Relaxed structures: SrHfO3/PbZr0.5Hf0.5O3 on LaInO3(001)

Each layer is strained to the substrate's lattice, and an alloy is one ordered cell. In a superlattice, the layers' middles were held while the interfaces relaxed.

Bulk SrHfO3, strained in its (001) plane, started from a⁻a⁻c⁻ tilts (SrHfO3), relaxed in r2SCAN:
{"group": "Imma", "cell": {"a": 5.839, "b": 8.108, "c": 5.839}, "sites": [["Hf", "4b", 0, 0, 0.5], ["O", "4e", 0, 0.25, 0.4235], ["O", "8g", 0.25, 0.0409, 0.75], ["Sr", "4e", 0, 0.25, 0.9916]]}

A superlattice of the two layers (18 Hf, 72 O, 11 Pb, 13 Sr and 6 Zr atoms), relaxed in r2SCAN:
120
Lattice="5.839 0 0 0 5.839 0 -0.0107 0 49.0022" pbc="T T T"
O 4.16 1.235 0.198
O 4.585 4.144 0.204
O 2.632 2.755 2.043
Pb 2.988 0.274 2.052
Pb 5.766 3.192 2.053
O 0.285 5.675 2.064
O 4.209 1.265 3.868
O 4.556 4.193 3.874
Hf 5.838 0.049 4.131
Zr 2.911 2.974 4.129
O 1.348 1.545 4.42
O 1.551 4.474 4.422
Pb 2.878 0.185 6.168
O 3.316 2.806 6.182
Pb 0.032 3.095 6.163
O 5.436 5.73 6.168
O 1.287 1.638 7.923
O 1.639 4.549 7.926
Zr 5.835 0 8.227
Hf 2.916 2.92 8.227
O 4.192 1.29 8.528
O 4.544 4.201 8.53
O 0.393 0.041 10.291
Pb 5.789 2.853 10.286
O 2.517 2.961 10.276
Pb 2.959 5.773 10.28
O 4.205 1.281 12.036
O 4.557 4.209 12.039
Hf 5.833 0 12.34
Zr 2.914 2.92 12.34
O 1.27 1.63 12.641
O 1.622 4.558 12.644
Pb 2.868 0.066 14.4
O 3.31 2.878 14.404
Pb 0.038 2.986 14.394
O 5.435 5.798 14.389
O 1.283 1.638 16.14
O 1.624 4.539 16.167
Hf 2.921 2.944 16.449
Zr 5.832 5.821 16.447
O 4.198 1.3 16.74
O 4.539 4.204 16.742
Pb 2.976 0.123 18.528
O 0.352 0.162 18.523
Pb 5.829 2.738 18.502
O 2.51 2.794 18.499
O 4.197 1.281 20.293
O 4.542 4.23 20.309
Zr 2.917 2.97 20.565
Hf 0.004 5.8 20.576
O 1.294 1.612 20.887
O 1.635 4.578 20.861
O 5.435 0.135 22.615
Sr 2.891 0.152 22.618
Pb 0.049 2.768 22.62
O 3.268 2.806 22.616
O 1.305 1.627 24.387
O 1.654 4.59 24.395
Hf 2.925 2.933 24.664
Hf -0.005 5.801 24.659
O 4.231 1.33 24.972
O 4.509 4.26 24.983
O 0.406 0.104 26.682
Sr 5.799 2.759 26.684
O 2.49 3 26.686
Sr 2.938 5.715 26.682
O 4.214 1.305 28.416
O 4.529 4.222 28.407
Hf 2.911 2.923 28.713
Hf 5.828 5.838 28.713
O 1.294 1.619 29.016
O 1.608 4.541 29.014
Sr 2.876 0.142 30.74
O 3.329 2.838 30.742
Sr 0.022 3.058 30.739
O 5.409 5.754 30.741
O 1.293 1.617 32.466
O 1.605 4.537 32.466
Hf 5.828 0 32.769
Hf 2.909 2.92 32.769
O 4.212 1.302 33.073
O 4.525 4.222 33.073
O 0.409 0.085 34.798
Sr 5.796 2.78 34.798
O 2.489 3.005 34.798
Sr 2.941 5.7 34.798
O 4.212 1.302 36.524
O 4.525 4.222 36.524
Hf 5.828 0 36.827
Hf 2.909 2.92 36.827
O 1.293 1.617 37.131
O 1.605 4.537 37.131
Sr 2.876 0.139 38.857
O 3.329 2.834 38.857
Sr 0.022 3.059 38.857
O 5.408 5.754 38.857
O 1.294 1.617 40.577
O 1.604 4.537 40.578
Hf 5.828 0.002 40.88
Hf 2.909 2.921 40.881
O 4.214 1.306 41.186
O 4.523 4.225 41.186
O 0.413 0.088 42.906
Sr 5.797 2.784 42.907
O 2.487 3.006 42.907
Sr 2.942 5.703 42.907
O 4.209 1.303 44.632
O 4.529 4.222 44.63
Hf -0.007 0.008 44.928
Hf 2.907 2.927 44.931
O 1.288 1.627 45.232
O 1.612 4.547 45.231
Sr 2.888 0.167 46.956
O 3.326 2.826 46.959
Sr 0.014 3.091 46.956
O 5.411 5.74 46.955
O 1.319 1.592 48.645
O 1.593 4.5 48.65
Zr 0.006 0.056 48.979
Hf 2.896 2.97 48.972
